Relaxed structures: Fm-3m Ag(100) on Fm-3m Rb2PtCl6(111)

15 cells of Ag(100) on 3 of Rb2PtCl6(111), with [035] along [1-21]; the film is strained by +2.2% and −1.7% in the plane and −0.2% along its normal. The learned potential PET-MAD placed the film on the substrate, for up to three pairs of terminations. DFT then relaxed up to 6 Å on each side of the interface, with the rest of the substrate held and the rest of the film rigid, and the same atoms of each slab alone.

The interface (Ag90Cl72Pt12Rb24), relaxed in r2SCAN+rVV10:
198
Lattice="0 12.0461 0 -10.4322 -6.0231 0 0 0 46.08" pbc="T T F"
Cl -8.774 -5.065 6.728
Cl -6.953 -1.909 6.726
Cl -8.608 0.957 6.729
Cl -5.296 0.958 6.728
Cl -1.654 0.957 6.729
Cl -10.431 4.114 6.726
Cl -3.476 4.114 6.726
Cl -5.131 6.98 6.729
Cl -1.819 6.981 6.728
Rb -10.427 -2.01 6.831
Rb -6.95 4.013 6.831
Rb -3.472 10.036 6.831
Pt -10.428 -6.021 8.069
Pt -6.951 0.002 8.069
Pt -3.474 6.025 8.069
Cl -10.431 -4.126 9.44
Cl -8.593 -0.95 9.437
Cl -5.311 -0.946 9.439
Cl -6.954 1.897 9.44
Cl -8.788 5.077 9.439
Cl -5.116 5.074 9.437
Cl -1.833 5.077 9.439
Cl -3.476 7.92 9.44
Cl -1.639 11.096 9.437
Rb -6.951 -4.013 9.537
Rb -10.429 2.01 9.537
Rb -3.474 2.01 9.537
Rb -6.955 0 12.38
Rb 0 0 12.38
Rb -3.477 6.023 12.38
Cl -8.604 -3.063 12.452
Cl -5.305 -3.063 12.452
Cl -3.477 0.103 12.452
Cl -8.783 2.96 12.452
Cl -5.127 2.96 12.452
Cl -1.828 2.96 12.452
Cl -6.955 6.126 12.452
Cl 0 6.126 12.452
Cl -1.65 8.983 12.452
Pt -6.955 -4.015 13.799
Pt -3.477 2.008 13.799
Pt 0 8.031 13.799
Cl -8.604 -4.968 15.146
Cl -6.955 -2.111 15.146
Cl -8.783 1.055 15.146
Cl -5.127 1.055 15.146
Cl -1.828 1.055 15.146
Cl -3.477 3.912 15.146
Cl -5.305 7.078 15.146
Cl -1.65 7.078 15.146
Cl 0 9.936 15.146
Rb -3.477 -2.008 15.219
Rb -6.955 4.015 15.219
Rb 0 4.015 15.219
Rb -6.955 -4.015 18.058
Cl -8.783 -1.055 18.131
Cl -5.127 -1.055 18.131
Cl -1.828 -1.055 18.131
Rb -3.477 2.008 18.058
Cl -6.955 2.111 18.131
Cl 0 2.111 18.131
Cl -8.604 4.968 18.131
Cl -5.305 4.968 18.131
Cl -1.65 4.968 18.131
Rb 0 8.031 18.058
Cl -3.477 8.134 18.131
Pt -3.477 -2.008 19.478
Pt -6.955 4.015 19.478
Pt 0 4.015 19.478
Cl -8.783 -2.96 20.825
Cl -5.127 -2.96 20.825
Cl -3.477 -0.103 20.825
Cl -8.604 3.063 20.825
Cl -5.305 3.063 20.825
Cl -1.65 3.063 20.825
Cl -6.955 5.92 20.825
Cl 0 5.92 20.825
Cl -1.828 9.086 20.825
Rb -6.955 0 20.898
Rb 0 0 20.898
Rb -3.477 6.023 20.898
Rb -3.488 -2.015 23.651
Rb -6.947 4.013 23.677
Rb -0.007 4.013 23.681
Cl -6.96 -1.922 23.838
Cl -5.322 0.951 23.83
Cl -1.651 0.969 23.797
Cl -10.403 4.119 23.823
Cl -5.168 7.003 23.802
Cl -8.618 0.922 23.887
Cl -3.489 4.142 23.885
Cl -8.786 6.965 23.889
Cl -1.837 6.959 23.861
Pt -0.015 12.031 25.25
Pt -6.948 -0.03 25.269
Pt -3.5 6.041 25.272
Rb -3.476 1.977 26.167
Rb -6.939 8.024 26.178
Rb -0.025 8.046 26.186
Cl -1.738 11.037 26.562
Cl -5.244 -1.009 26.663
Cl -6.953 1.898 26.74
Cl -0.029 1.889 26.731
Cl -5.184 5.087 26.717
Cl -3.5 7.979 26.674
Cl -8.592 -1.02 26.777
Cl -8.789 5.043 26.781
Cl -1.807 5.047 26.812
Ag -0.357 4.487 29.148
Ag -8.027 -2.347 29.188
Ag -4.571 -0.328 29.186
Ag -7.385 0.494 29.184
Ag -1.117 1.681 29.199
Ag -6.626 3.295 29.169
Ag -9.432 4.039 29.205
Ag -3.171 5.226 29.186
Ag -5.946 6.092 29.178
Ag -8.737 6.884 29.179
Ag -2.469 8.078 29.191
Ag -5.245 8.903 29.21
Ag -1.789 10.895 29.175
Ag -10.145 1.262 29.37
Ag -3.881 2.453 29.377
Ag -9.776 -3.356 31.195
Ag -6.307 -1.341 31.209
Ag -9.077 -0.563 31.233
Ag -2.813 0.628 31.218
Ag -5.646 1.438 31.244
Ag -8.367 2.295 31.24
Ag -2.09 3.478 31.238
Ag -4.921 4.296 31.233
Ag -7.69 5.087 31.2
Ag -1.473 6.263 31.242
Ag -4.213 7.076 31.206
Ag -6.998 7.887 31.165
Ag -0.76 9.12 31.216
Ag -3.521 9.899 31.208
Ag -0.044 11.905 31.208
Ag -8.732 6.886 33.248
Ag -5.266 8.889 33.246
Ag -8.035 -2.368 33.256
Ag -4.565 -0.35 33.26
Ag -7.36 0.454 33.274
Ag -10.137 1.27 33.258
Ag -1.083 1.662 33.261
Ag -3.868 2.457 33.256
Ag -6.644 3.279 33.267
Ag -9.434 4.08 33.257
Ag -0.38 4.476 33.267
Ag -3.182 5.27 33.272
Ag -5.965 6.097 33.258
Ag -2.484 8.092 33.261
Ag -1.784 10.899 33.267
Ag -9.782 -3.356 35.293
Ag -6.304 -1.348 35.293
Ag -9.086 -0.545 35.293
Ag -2.827 0.66 35.293
Ag -5.609 1.463 35.293
Ag -8.391 2.266 35.293
Ag -2.132 3.47 35.293
Ag -4.913 4.274 35.293
Ag -7.695 5.077 35.293
Ag -1.436 6.281 35.293
Ag -4.218 7.084 35.293
Ag -7 7.887 35.293
Ag -0.741 9.092 35.293
Ag -3.523 9.895 35.293
Ag -0.045 11.903 35.293
Ag -8.045 -2.354 37.335
Ag -4.567 -0.346 37.335
Ag -7.349 0.457 37.335
Ag -10.131 1.26 37.335
Ag -1.09 1.662 37.335
Ag -3.872 2.465 37.335
Ag -6.654 3.268 37.335
Ag -9.436 4.071 37.335
Ag -0.394 4.473 37.335
Ag -3.176 5.276 37.335
Ag -5.958 6.079 37.335
Ag -8.74 6.882 37.335
Ag -2.481 8.086 37.335
Ag -5.263 8.889 37.335
Ag -1.785 10.897 37.335
Ag -9.784 -3.356 39.337
Ag -6.307 -1.348 39.337
Ag -9.089 -0.545 39.337
Ag -2.83 0.659 39.337
Ag -5.612 1.462 39.337
Ag -8.394 2.266 39.337
Ag -2.134 3.47 39.337
Ag -4.916 4.273 39.337
Ag -7.698 5.076 39.337
Ag -1.439 6.281 39.337
Ag -4.221 7.084 39.337
Ag -7.003 7.887 39.337
Ag -0.743 9.092 39.337
Ag -3.525 9.895 39.337
Ag -0.048 11.903 39.337

The strained slab of Fm-3m Ag(100) alone (Ag90), relaxed in r2SCAN+rVV10:
90
Lattice="0 12.0461 0 -10.4322 -6.0231 0 0 0 24" pbc="T T F"
Ag -8.048 -2.355 6.941
Ag -4.57 -0.347 6.941
Ag -7.352 0.456 6.941
Ag -10.134 1.259 6.941
Ag -1.093 1.66 6.941
Ag -3.875 2.463 6.941
Ag -6.657 3.266 6.941
Ag -9.439 4.069 6.941
Ag -0.398 4.471 6.941
Ag -3.18 5.274 6.941
Ag -5.961 6.077 6.941
Ag -8.743 6.88 6.941
Ag -2.484 8.085 6.941
Ag -5.266 8.888 6.941
Ag -1.788 10.896 6.941
Ag -9.786 -3.36 8.943
Ag -6.308 -1.352 8.943
Ag -9.09 -0.549 8.943
Ag -2.831 0.655 8.943
Ag -5.613 1.458 8.943
Ag -8.395 2.262 8.943
Ag -2.135 3.466 8.943
Ag -4.917 4.269 8.943
Ag -7.699 5.072 8.943
Ag -1.44 6.277 8.943
Ag -4.222 7.08 8.943
Ag -7.004 7.883 8.943
Ag -0.744 9.088 8.943
Ag -3.526 9.891 8.943
Ag -0.049 11.898 8.943
Ag -8.046 -2.356 10.985
Ag -4.569 -0.349 10.985
Ag -7.351 0.454 10.985
Ag -10.133 1.257 10.985
Ag -1.091 1.659 10.985
Ag -3.873 2.462 10.985
Ag -6.655 3.265 10.985
Ag -9.437 4.068 10.985
Ag -0.396 4.47 10.985
Ag -3.178 5.273 10.985
Ag -5.96 6.076 10.985
Ag -8.742 6.879 10.985
Ag -2.482 8.084 10.985
Ag -5.264 8.887 10.985
Ag -1.787 10.894 10.985
Ag -9.784 -3.36 13.015
Ag -6.306 -1.353 13.015
Ag -9.088 -0.549 13.015
Ag -2.829 0.655 13.015
Ag -5.611 1.458 13.015
Ag -8.393 2.261 13.015
Ag -2.134 3.466 13.015
Ag -4.915 4.269 13.015
Ag -7.697 5.072 13.015
Ag -1.438 6.277 13.015
Ag -4.22 7.08 13.015
Ag -7.002 7.883 13.015
Ag -0.743 9.087 13.015
Ag -3.525 9.89 13.015
Ag -0.047 11.898 13.015
Ag -8.047 -2.358 15.057
Ag -4.569 -0.351 15.057
Ag -7.351 0.453 15.057
Ag -10.133 1.256 15.057
Ag -1.092 1.657 15.057
Ag -3.874 2.46 15.057
Ag -6.656 3.263 15.057
Ag -9.438 4.066 15.057
Ag -0.396 4.468 15.057
Ag -3.178 5.271 15.057
Ag -5.96 6.074 15.057
Ag -8.742 6.877 15.057
Ag -2.483 8.082 15.057
Ag -5.265 8.885 15.057
Ag -1.787 10.893 15.057
Ag -9.787 -3.361 17.059
Ag -6.309 -1.353 17.059
Ag -9.091 -0.55 17.059
Ag -2.832 0.655 17.059
Ag -5.614 1.458 17.059
Ag -8.396 2.261 17.059
Ag -2.136 3.466 17.059
Ag -4.918 4.269 17.059
Ag -7.7 5.072 17.059
Ag -1.441 6.276 17.059
Ag -4.223 7.079 17.059
Ag -7.005 7.882 17.059
Ag -0.745 9.087 17.059
Ag -3.527 9.89 17.059
Ag -0.05 11.898 17.059
